Relaxed structures from a DFT study of W(CO)6 adsorbed on bare cubic TaN(100), distorted

They can include metastable forms and reference structures, such as a clean host or a free molecule. Learned potentials proposed many of the starting structures, and made any amorphous part.

A slab (6 C, 48 N, 6 O, 48 Ta and 1 W atoms), relaxed in r2SCAN+rVV10 with the first 32 atoms held:
109
Lattice="12.4087 0 0 0 12.4087 0 0 0 26" pbc="T T F"
N 0 0 5
N 3.102 0 5
N 6.204 0 5
N 9.306 0 5
Ta 1.551 1.551 5
Ta 4.653 1.551 5
Ta 7.755 1.551 5
Ta 10.858 1.551 5
N 0 3.102 5
N 3.102 3.102 5
N 6.204 3.102 5
N 9.306 3.102 5
Ta 1.551 4.653 5
Ta 4.653 4.653 5
Ta 7.755 4.653 5
Ta 10.858 4.653 5
N 0 6.204 5
N 3.102 6.204 5
N 6.204 6.204 5
N 9.306 6.204 5
Ta 1.551 7.755 5
Ta 4.653 7.755 5
Ta 7.755 7.755 5
Ta 10.858 7.755 5
N 0 9.306 5
N 3.102 9.306 5
N 6.204 9.306 5
N 9.306 9.306 5
Ta 1.551 10.858 5
Ta 4.653 10.858 5
Ta 7.755 10.858 5
Ta 10.858 10.858 5
N 4.621 1.377 7.101
N 10.63 1.499 7.09
N 1.764 1.628 7.132
N 7.778 1.781 7.08
Ta 9.327 3.302 7.13
N 1.487 4.418 7.094
N 7.549 4.632 7.136
N 11.091 4.681 7.103
N 4.68 4.901 7.058
Ta 9.287 5.983 7.122
Ta 6.224 6.425 7.12
N 10.83 7.508 7.059
N 4.42 7.728 7.105
N 7.961 7.778 7.137
N 1.614 7.993 7.094
Ta 6.184 9.106 7.131
N 7.733 10.63 7.078
N 1.341 10.776 7.128
N 4.882 10.912 7.087
N 10.884 11.03 7.1
Ta 6.363 0.029 7.184
Ta 0.018 0.112 7.174
Ta 12.367 2.9 7.152
Ta 3.275 3.146 7.184
Ta 6.018 3.145 7.191
Ta 0.175 6.215 7.193
Ta 2.926 6.195 7.192
Ta 9.494 9.264 7.188
Ta 12.235 9.263 7.187
Ta 3.145 9.508 7.154
Ta 3.084 12.289 7.176
Ta 9.147 12.382 7.184
Ta 1.552 1.459 9.224
Ta 4.612 1.486 9.204
Ta 7.734 1.473 9.167
Ta 10.961 1.464 9.183
Ta 4.656 4.563 9.22
Ta 1.624 4.689 9.17
N 6.174 6.066 9.197
N 9.337 6.345 9.197
Ta 1.48 7.718 9.171
Ta 10.856 7.846 9.22
Ta 4.553 10.938 9.179
Ta 7.774 10.94 9.167
Ta 10.912 10.931 9.207
Ta 1.534 10.95 9.223
N 9.326 2.945 9.29
Ta 10.762 4.617 9.314
Ta 4.752 7.791 9.315
N 6.187 9.463 9.291
N 0.015 3.075 9.406
N 6.239 3.058 9.407
N 12.402 6.154 9.446
N 3.11 6.254 9.444
N 3.086 9.333 9.403
N 9.275 9.354 9.399
N 9.314 0.012 9.549
N 3.056 3.04 9.508
N 0.046 9.365 9.514
Ta 7.935 4.654 9.551
Ta 7.576 7.755 9.553
N 6.195 12.397 9.554
N 3.091 0.008 9.737
N 0.011 12.404 9.774
C 9.156 4.746 11.192
C 6.356 7.664 11.192
O 10.399 4.525 11.386
O 5.112 7.884 11.388
O 5.053 4.718 11.46
O 10.457 7.693 11.461
C 6.108 5.153 11.82
C 9.404 7.256 11.821
W 7.757 6.203 12.229
C 8.508 5.037 13.702
C 7.011 7.371 13.704
O 8.927 4.371 14.534
O 6.598 8.039 14.537

A slab (6 C, 48 N, 6 O, 48 Ta and 1 W atoms), relaxed in r2SCAN+rVV10 with the first 32 atoms held:
109
Lattice="12.4087 0 0 0 12.4087 0 0 0 26" pbc="T T F"
N 0 0 5
N 3.102 0 5
N 6.204 0 5
N 9.306 0 5
Ta 1.551 1.551 5
Ta 4.653 1.551 5
Ta 7.755 1.551 5
Ta 10.858 1.551 5
N 0 3.102 5
N 3.102 3.102 5
N 6.204 3.102 5
N 9.306 3.102 5
Ta 1.551 4.653 5
Ta 4.653 4.653 5
Ta 7.755 4.653 5
Ta 10.858 4.653 5
N 0 6.204 5
N 3.102 6.204 5
N 6.204 6.204 5
N 9.306 6.204 5
Ta 1.551 7.755 5
Ta 4.653 7.755 5
Ta 7.755 7.755 5
Ta 10.858 7.755 5
N 0 9.306 5
N 3.102 9.306 5
N 6.204 9.306 5
N 9.306 9.306 5
Ta 1.551 10.858 5
Ta 4.653 10.858 5
Ta 7.755 10.858 5
Ta 10.858 10.858 5
N 4.528 1.383 7.049
Ta 6.304 0.134 7.142
N 10.908 1.409 7.113
N 7.873 1.715 7.136
N 1.553 1.764 7.105
Ta 6.097 2.978 7.144
Ta 12.239 3.142 7.139
N 7.745 4.448 7.106
N 1.588 4.489 7.119
N 4.723 4.734 7.105
N 10.863 4.877 7.105
Ta 0.198 6.178 7.111
Ta 6.367 6.178 7.12
N 4.692 7.596 7.096
N 10.853 7.57 7.107
N 1.554 7.898 7.135
N 7.71 7.965 7.122
Ta 5.998 9.337 7.117
Ta 12.21 9.284 7.132
N 1.491 10.637 7.106
N 7.682 10.765 7.149
N 10.933 11.021 7.114
N 4.672 11.084 7.101
Ta 0.183 0.016 7.163
Ta 9.472 3.122 7.229
Ta 9.164 6.206 7.232
Ta 3.23 9.286 7.205
Ta 9.413 9.348 7.19
Ta 2.926 12.4 7.225
Ta 9.25 12.406 7.234
Ta 3.254 3.128 7.321
Ta 3.061 6.189 7.344
Ta 7.898 1.435 9.242
Ta 1.612 1.515 9.206
Ta 10.763 1.452 9.24
Ta 4.629 1.615 9.246
Ta 10.784 4.659 9.191
Ta 7.876 7.674 9.198
Ta 10.763 7.77 9.184
Ta 4.527 10.747 9.184
Ta 1.575 10.894 9.191
Ta 10.734 10.95 9.228
N 6.269 3.111 9.297
Ta 1.578 4.749 9.326
Ta 7.874 4.724 9.257
N 6.272 6.221 9.343
N 12.341 6.234 9.341
Ta 1.628 7.67 9.349
N 6.178 9.299 9.305
N 12.365 9.313 9.334
Ta 7.886 10.991 9.251
N 12.383 3.1 9.353
Ta 4.616 4.692 9.405
Ta 4.633 7.705 9.397
N 6.201 12.38 9.354
N 3.003 9.285 9.547
N 0.019 12.4 9.474
N 3.003 3.132 9.565
N 9.309 3.074 9.552
N 9.258 9.333 9.563
N 3.13 12.389 9.569
N 9.39 6.226 9.688
N 9.318 0.004 9.98
N 2.313 6.184 10.629
C 3.7 6.087 10.888
O 4.273 7.358 11.256
O 4.781 1.689 11.466
O 7.546 4.774 11.517
C 4.704 2.819 11.839
C 6.449 4.807 11.965
W 4.582 4.606 12.598
O 1.455 3.961 12.84
C 2.566 4.233 12.825
C 4.412 6.413 13.672
C 5.125 3.782 14.343
O 4.326 7.348 14.313
O 5.452 3.274 15.318

A slab (48 N and 48 Ta atoms), relaxed in r2SCAN+rVV10 with the first 32 atoms held:
96
Lattice="12.4087 0 0 0 12.4087 0 0 0 22" pbc="T T F"
N 0 0 5
N 3.102 0 5
N 6.204 0 5
N 9.306 0 5
Ta 1.551 1.551 5
Ta 4.653 1.551 5
Ta 7.755 1.551 5
Ta 10.858 1.551 5
N 0 3.102 5
N 3.102 3.102 5
N 6.204 3.102 5
N 9.306 3.102 5
Ta 1.551 4.653 5
Ta 4.653 4.653 5
Ta 7.755 4.653 5
Ta 10.858 4.653 5
N 0 6.204 5
N 3.102 6.204 5
N 6.204 6.204 5
N 9.306 6.204 5
Ta 1.551 7.755 5
Ta 4.653 7.755 5
Ta 7.755 7.755 5
Ta 10.858 7.755 5
N 0 9.306 5
N 3.102 9.306 5
N 6.204 9.306 5
N 9.306 9.306 5
Ta 1.551 10.858 5
Ta 4.653 10.858 5
Ta 7.755 10.858 5
Ta 10.858 10.858 5
N 4.579 1.327 7.116
N 1.774 1.592 7.133
N 10.641 1.554 7.105
N 7.795 1.775 7.133
Ta 12.406 2.928 7.146
N 1.555 4.436 7.106
N 7.531 4.579 7.116
N 11.047 4.655 7.088
N 4.654 4.843 7.088
Ta 2.927 6.203 7.145
N 10.783 7.531 7.116
N 4.436 7.759 7.105
N 7.979 7.796 7.133
N 1.591 7.979 7.133
Ta 6.202 9.132 7.146
N 7.759 10.64 7.105
N 1.327 10.783 7.117
N 4.842 10.86 7.088
N 10.859 11.047 7.088
Ta 9.131 12.407 7.145
Ta 6.305 0.009 7.203
Ta 0.009 0.099 7.203
Ta 3.316 3.102 7.157
Ta 6.025 3.07 7.179
Ta 9.306 3.315 7.157
Ta 9.273 6.025 7.178
Ta 0.1 6.214 7.203
Ta 6.213 6.304 7.203
Ta 9.52 9.306 7.157
Ta 12.229 9.273 7.178
Ta 3.102 9.52 7.157
Ta 3.069 12.231 7.178
Ta 1.458 1.432 9.227
Ta 4.758 1.469 9.217
Ta 7.636 1.458 9.227
Ta 10.974 1.453 9.21
Ta 4.749 4.719 9.207
Ta 10.924 4.749 9.207
Ta 1.452 4.77 9.211
Ta 7.674 4.757 9.216
Ta 7.662 7.637 9.226
Ta 1.432 7.662 9.226
Ta 4.77 7.657 9.211
Ta 10.962 7.674 9.216
Ta 10.954 10.925 9.207
Ta 1.469 10.962 9.217
Ta 4.72 10.954 9.207
Ta 7.656 10.974 9.211
N 3.122 3.106 9.315
N 9.31 3.122 9.315
N 3.105 9.326 9.314
N 9.326 9.31 9.314
N 9.288 0.015 9.438
N 0.016 3.084 9.44
N 3.084 6.22 9.438
N 6.22 9.289 9.44
N 3.109 0.023 9.517
N 6.227 3.109 9.518
N 9.314 6.227 9.516
N 0.023 9.314 9.517
N 6.19 6.198 9.873
N 12.403 6.191 9.875
N 6.199 12.395 9.875
N 12.395 12.403 9.875

A slab (6 C, 48 N, 6 O, 48 Ta and 1 W atoms), relaxed in rev-vdW-DF2 with the first 32 atoms held:
109
Lattice="12.4534 0 0 0 12.4534 0 0 0 26.0936" pbc="T T F"
N 0 0 5.018
N 3.113 0 5.018
N 6.226 0 5.018
N 9.339 0 5.018
Ta 1.557 1.557 5.018
Ta 4.67 1.557 5.018
Ta 7.783 1.557 5.018
Ta 10.897 1.557 5.018
N 0 3.113 5.018
N 3.113 3.113 5.018
N 6.226 3.113 5.018
N 9.339 3.113 5.018
Ta 1.557 4.67 5.018
Ta 4.67 4.67 5.018
Ta 7.783 4.67 5.018
Ta 10.897 4.67 5.018
N 0 6.226 5.018
N 3.113 6.226 5.018
N 6.226 6.226 5.018
N 9.339 6.226 5.018
Ta 1.557 7.783 5.018
Ta 4.67 7.783 5.018
Ta 7.783 7.783 5.018
Ta 10.897 7.783 5.018
N 0 9.339 5.018
N 3.113 9.339 5.018
N 6.226 9.339 5.018
N 9.339 9.339 5.018
Ta 1.557 10.897 5.018
Ta 4.67 10.897 5.018
Ta 7.783 10.897 5.018
Ta 10.897 10.897 5.018
N 10.724 1.542 7.139
N 7.953 1.578 7.139
N 4.838 4.687 7.103
N 11.08 4.688 7.119
N 4.487 7.765 7.119
N 10.728 7.766 7.102
N 4.842 10.911 7.139
N 7.613 10.875 7.138
Ta 0.011 0.108 7.233
Ta 6.23 0.133 7.242
N 1.719 1.599 7.164
N 4.5 1.566 7.15
Ta 6.224 2.99 7.191
Ta 12.432 2.968 7.188
Ta 3.122 3.278 7.191
Ta 9.36 3.29 7.152
N 1.382 4.659 7.161
N 7.621 4.654 7.166
Ta 9.322 6.049 7.179
Ta 6.244 6.404 7.179
N 1.731 7.794 7.16
N 7.945 7.8 7.166
Ta 6.207 9.163 7.152
Ta 12.445 9.175 7.191
Ta 3.134 9.485 7.187
Ta 9.343 9.464 7.19
N 1.394 10.854 7.164
N 11.067 10.887 7.15
Ta 3.102 12.345 7.233
Ta 9.336 12.32 7.242
Ta 3.124 6.087 7.287
Ta 12.442 6.366 7.287
Ta 10.96 1.45 9.248
Ta 7.739 1.48 9.243
Ta 4.607 11.004 9.248
Ta 7.828 10.973 9.243
Ta 1.541 1.474 9.277
Ta 4.663 1.485 9.258
N 9.36 2.992 9.32
Ta 1.601 4.721 9.266
Ta 4.631 4.684 9.295
N 6.231 6.087 9.274
N 9.336 6.366 9.273
Ta 1.512 7.732 9.266
Ta 10.935 7.77 9.294
N 6.206 9.461 9.32
Ta 1.571 10.979 9.277
Ta 10.904 10.968 9.258
N 6.25 3.077 9.431
Ta 10.849 4.656 9.36
Ta 4.717 7.797 9.36
N 9.316 9.376 9.431
N 0.006 3.087 9.458
N 3.085 3.085 9.491
N 0.028 9.368 9.491
N 3.107 9.367 9.457
Ta 7.947 4.673 9.609
N 0.007 6.184 9.584
N 3.106 6.269 9.585
Ta 7.619 7.779 9.609
N 3.097 0.032 9.735
N 9.356 0.021 9.652
N 0.016 12.421 9.736
N 6.21 12.432 9.653
C 9.177 4.797 11.266
C 6.389 7.656 11.266
O 10.43 4.573 11.435
O 5.136 7.881 11.435
O 5.052 4.764 11.532
O 10.514 7.69 11.532
C 6.129 5.173 11.892
C 9.437 7.281 11.891
W 7.783 6.227 12.31
C 8.505 5.036 13.792
C 7.063 7.42 13.791
O 8.899 4.352 14.633
O 6.671 8.106 14.631

A slab (6 C, 48 N, 6 O, 48 Ta and 1 W atoms), relaxed in vdW-DF2 with the first 32 atoms held:
109
Lattice="12.7711 0 0 0 12.7711 0 0 0 26.7592" pbc="T T F"
N 0 0 5.146
N 3.193 0 5.146
N 6.385 0 5.146
N 9.578 0 5.146
Ta 1.596 1.596 5.146
Ta 4.789 1.596 5.146
Ta 7.981 1.596 5.146
Ta 11.175 1.596 5.146
N 0 3.193 5.146
N 3.193 3.193 5.146
N 6.385 3.193 5.146
N 9.578 3.193 5.146
Ta 1.596 4.789 5.146
Ta 4.789 4.789 5.146
Ta 7.981 4.789 5.146
Ta 11.175 4.789 5.146
N 0 6.385 5.146
N 3.193 6.385 5.146
N 6.385 6.385 5.146
N 9.578 6.385 5.146
Ta 1.596 7.981 5.146
Ta 4.789 7.981 5.146
Ta 7.981 7.981 5.146
Ta 11.175 7.981 5.146
N 0 9.578 5.146
N 3.193 9.578 5.146
N 6.385 9.578 5.146
N 9.578 9.578 5.146
Ta 1.596 11.175 5.146
Ta 4.789 11.175 5.146
Ta 7.981 11.175 5.146
Ta 11.175 11.175 5.146
N 4.803 1.44 7.324
N 10.933 1.564 7.302
N 7.962 1.841 7.288
Ta 9.572 3.401 7.338
N 1.541 4.541 7.327
N 7.752 4.798 7.276
N 11.431 4.756 7.334
N 4.798 5.08 7.265
N 11.165 7.69 7.265
N 4.532 8.014 7.334
N 8.211 7.972 7.276
N 1.651 8.23 7.326
Ta 6.392 9.369 7.338
N 8.001 10.929 7.287
N 5.03 11.206 7.302
N 11.161 11.33 7.324
Ta 6.552 0.013 7.408
Ta 0.015 0.066 7.399
N 1.826 1.69 7.363
Ta 12.748 2.942 7.354
Ta 3.382 3.251 7.41
Ta 6.178 3.272 7.402
Ta 9.581 6.129 7.357
Ta 0.187 6.369 7.416
Ta 3.005 6.402 7.416
Ta 6.382 6.641 7.357
Ta 9.785 9.498 7.402
Ta 12.581 9.519 7.409
Ta 3.215 9.829 7.354
N 1.365 11.081 7.363
Ta 3.178 12.705 7.399
Ta 9.411 12.756 7.408
Ta 4.684 1.452 9.531
Ta 7.971 1.502 9.458
Ta 11.323 1.483 9.487
N 9.623 3.043 9.531
Ta 4.888 4.67 9.506
Ta 1.757 4.837 9.479
N 6.386 6.209 9.476
N 9.578 6.561 9.476
Ta 1.436 7.932 9.478
Ta 11.075 8.101 9.505
N 6.341 9.727 9.531
Ta 4.641 11.288 9.486
Ta 7.992 11.269 9.458
Ta 11.279 11.319 9.53
Ta 1.61 1.457 9.556
N 0.015 3.146 9.632
N 6.44 3.123 9.629
Ta 11.17 4.787 9.627
Ta 4.793 7.983 9.627
N 3.178 9.624 9.631
N 9.523 9.647 9.629
Ta 1.582 11.313 9.556
N 0.006 6.323 9.736
N 3.187 6.447 9.737
N 9.577 0.011 9.82
N 3.151 3.121 9.767
N 0.041 9.649 9.765
N 6.386 12.759 9.82
Ta 8.266 4.795 9.866
Ta 7.697 7.976 9.866
N 0.011 0.006 10.193
N 3.181 12.764 10.193
C 9.446 4.908 11.558
C 6.517 7.862 11.558
O 10.715 4.715 11.735
O 5.248 8.055 11.735
O 5.302 4.792 11.851
O 10.661 7.978 11.85
C 6.324 5.269 12.266
C 9.639 7.502 12.266
W 7.982 6.386 12.676
C 8.787 5.206 14.178
C 7.176 7.565 14.178
O 9.22 4.543 15.018
O 6.743 8.227 15.018

A slab (48 N and 48 Ta atoms), relaxed in rev-vdW-DF2 with the first 32 atoms held:
96
Lattice="12.4534 0 0 0 12.4534 0 0 0 26.0936" pbc="T T F"
N 0 0 5.018
N 3.113 0 5.018
N 6.226 0 5.018
N 9.339 0 5.018
Ta 1.557 1.557 5.018
Ta 4.67 1.557 5.018
Ta 7.783 1.557 5.018
Ta 10.897 1.557 5.018
N 0 3.113 5.018
N 3.113 3.113 5.018
N 6.226 3.113 5.018
N 9.339 3.113 5.018
Ta 1.557 4.67 5.018
Ta 4.67 4.67 5.018
Ta 7.783 4.67 5.018
Ta 10.897 4.67 5.018
N 0 6.226 5.018
N 3.113 6.226 5.018
N 6.226 6.226 5.018
N 9.339 6.226 5.018
Ta 1.557 7.783 5.018
Ta 4.67 7.783 5.018
Ta 7.783 7.783 5.018
Ta 10.897 7.783 5.018
N 0 9.339 5.018
N 3.113 9.339 5.018
N 6.226 9.339 5.018
N 9.339 9.339 5.018
Ta 1.557 10.897 5.018
Ta 4.67 10.897 5.018
Ta 7.783 10.897 5.018
Ta 10.897 10.897 5.018
N 1.733 1.572 7.157
N 4.493 1.573 7.158
N 7.96 1.572 7.158
N 10.72 1.572 7.158
Ta -0.001 2.949 7.168
Ta 6.227 2.949 7.168
Ta 3.113 3.278 7.168
Ta 9.34 3.277 7.168
N 1.38 4.654 7.158
N 4.846 4.654 7.158
N 7.607 4.654 7.157
N 11.073 4.655 7.157
N 1.733 7.799 7.158
N 4.493 7.798 7.157
N 7.96 7.799 7.157
N 10.72 7.799 7.157
Ta 0 9.175 7.167
Ta 6.227 9.175 7.168
Ta 3.113 9.504 7.168
Ta 9.34 9.504 7.167
N 1.38 10.88 7.157
N 4.846 10.881 7.157
N 7.606 10.881 7.157
N 11.073 10.88 7.157
Ta 0 0.116 7.254
Ta 6.226 0.117 7.255
Ta 3.113 6.11 7.255
Ta 9.34 6.109 7.254
Ta 0 6.343 7.255
Ta 6.227 6.344 7.254
Ta 3.113 12.337 7.254
Ta 9.34 12.336 7.254
Ta 1.516 1.473 9.267
Ta 4.711 1.473 9.267
Ta 7.743 1.472 9.267
Ta 10.937 1.473 9.267
Ta 1.597 4.754 9.268
Ta 4.63 4.754 9.267
Ta 7.824 4.753 9.267
Ta 10.857 4.754 9.267
Ta 1.516 7.699 9.267
Ta 4.71 7.699 9.267
Ta 7.743 7.699 9.267
Ta 10.937 7.699 9.267
Ta 1.597 10.981 9.267
Ta 4.63 10.981 9.267
Ta 7.823 10.981 9.267
Ta 10.857 10.98 9.267
N 0 3.103 9.426
N 3.113 3.124 9.425
N 6.227 3.103 9.426
N 9.34 3.123 9.426
N 0 9.329 9.425
N 6.227 9.33 9.426
N 3.113 9.351 9.426
N 9.34 9.35 9.425
N 3.114 0.041 9.688
N 9.34 0.041 9.688
N 0 6.185 9.688
N 6.227 6.185 9.688
N 3.113 6.268 9.689
N 9.34 6.268 9.688
N 0 12.412 9.689
N 6.226 12.412 9.689

A slab (48 N and 48 Ta atoms), relaxed in vdW-DF2 with the first 32 atoms held:
96
Lattice="12.7711 0 0 0 12.7711 0 0 0 26.7592" pbc="T T F"
N 0 0 5.146
N 3.193 0 5.146
N 6.385 0 5.146
N 9.578 0 5.146
Ta 1.596 1.596 5.146
Ta 4.789 1.596 5.146
Ta 7.981 1.596 5.146
Ta 11.175 1.596 5.146
N 0 3.193 5.146
N 3.193 3.193 5.146
N 6.385 3.193 5.146
N 9.578 3.193 5.146
Ta 1.596 4.789 5.146
Ta 4.789 4.789 5.146
Ta 7.981 4.789 5.146
Ta 11.175 4.789 5.146
N 0 6.385 5.146
N 3.193 6.385 5.146
N 6.385 6.385 5.146
N 9.578 6.385 5.146
Ta 1.596 7.981 5.146
Ta 4.789 7.981 5.146
Ta 7.981 7.981 5.146
Ta 11.175 7.981 5.146
N 0 9.578 5.146
N 3.193 9.578 5.146
N 6.385 9.578 5.146
N 9.578 9.578 5.146
Ta 1.596 11.175 5.146
Ta 4.789 11.175 5.146
Ta 7.981 11.175 5.146
Ta 11.175 11.175 5.146
N 4.782 1.393 7.336
N 10.929 1.629 7.335
N 7.977 1.837 7.305
Ta 0.022 2.95 7.33
Ta 9.55 3.418 7.322
N 1.579 4.555 7.311
N 11.413 4.747 7.347
N 4.817 5.045 7.304
N 11.146 7.726 7.303
N 4.55 8.024 7.347
N 1.614 8.216 7.31
Ta 6.413 9.352 7.322
Ta 3.17 9.821 7.329
N 7.987 10.933 7.305
N 5.034 11.141 7.335
N 11.181 11.378 7.336
Ta 9.418 0.007 7.439
Ta 0.01 0.106 7.437
N 1.841 1.637 7.365
Ta 3.388 3.219 7.372
Ta 6.153 3.204 7.367
N 7.713 4.752 7.374
Ta 9.566 6.222 7.434
Ta 0.156 6.373 7.442
Ta 3.037 6.398 7.442
Ta 6.397 6.548 7.434
N 8.251 8.018 7.374
Ta 9.81 9.566 7.366
Ta 12.575 9.551 7.371
N 1.35 11.133 7.364
Ta 3.183 12.664 7.437
Ta 6.546 12.763 7.439
Ta 4.742 1.444 9.523
Ta 7.919 1.495 9.487
Ta 11.336 1.514 9.515
Ta 4.735 4.727 9.487
Ta 1.587 4.894 9.498
Ta 8.033 4.928 9.517
Ta 11.052 4.935 9.513
Ta 4.911 7.835 9.513
Ta 7.931 7.843 9.517
Ta 1.607 7.874 9.497
Ta 11.228 8.044 9.487
Ta 4.628 11.257 9.514
Ta 8.045 11.276 9.487
Ta 11.221 11.327 9.523
Ta 1.617 1.469 9.551
N 0.026 3.165 9.601
N 6.358 3.154 9.637
N 9.581 3.25 9.589
N 6.383 9.52 9.589
N 3.167 9.605 9.6
N 9.605 9.616 9.637
Ta 1.576 11.301 9.55
N 3.184 3.149 9.695
N 0.008 9.621 9.693
N 9.58 0.075 9.861
N 3.207 6.393 9.875
N 12.757 6.377 9.874
N 6.383 12.696 9.861
N 6.36 6.299 9.957
N 9.604 6.471 9.957
N 0.008 0.009 10.141
N 3.184 12.761 10.14
